Relaxed crystal structures

MgTe (P63mc), relaxed in HSE06+D3:
{"group": "P6_3mc", "cell": {"a": 4.503, "c": 7.302}, "sites": [["Mg", "2b", "1/3", "2/3", 0], ["Te", "2b", "1/3", "2/3", 0.3769]]}

BeTe (P63mc), relaxed in HSE06+D3:
{"group": "P6_3mc", "cell": {"a": 3.904, "c": 6.443}, "sites": [["Be", "2b", "1/3", "2/3", 0], ["Te", "2b", "1/3", "2/3", 0.3734]]}

CaTe (P63/mmc), relaxed in HSE06+D3:
{"group": "P6_3/mmc", "cell": {"a": 5.287, "c": 6.233}, "sites": [["Ca", "2c", "1/3", "2/3", 0.25], ["Te", "2d", "1/3", "2/3", 0.75]]}

AlAs (P63mc), relaxed in HSE06+D3:
{"group": "P6_3mc", "cell": {"a": 3.965, "c": 6.506}, "sites": [["Al", "2b", "1/3", "2/3", 0], ["As", "2b", "1/3", "2/3", 0.3748]]}
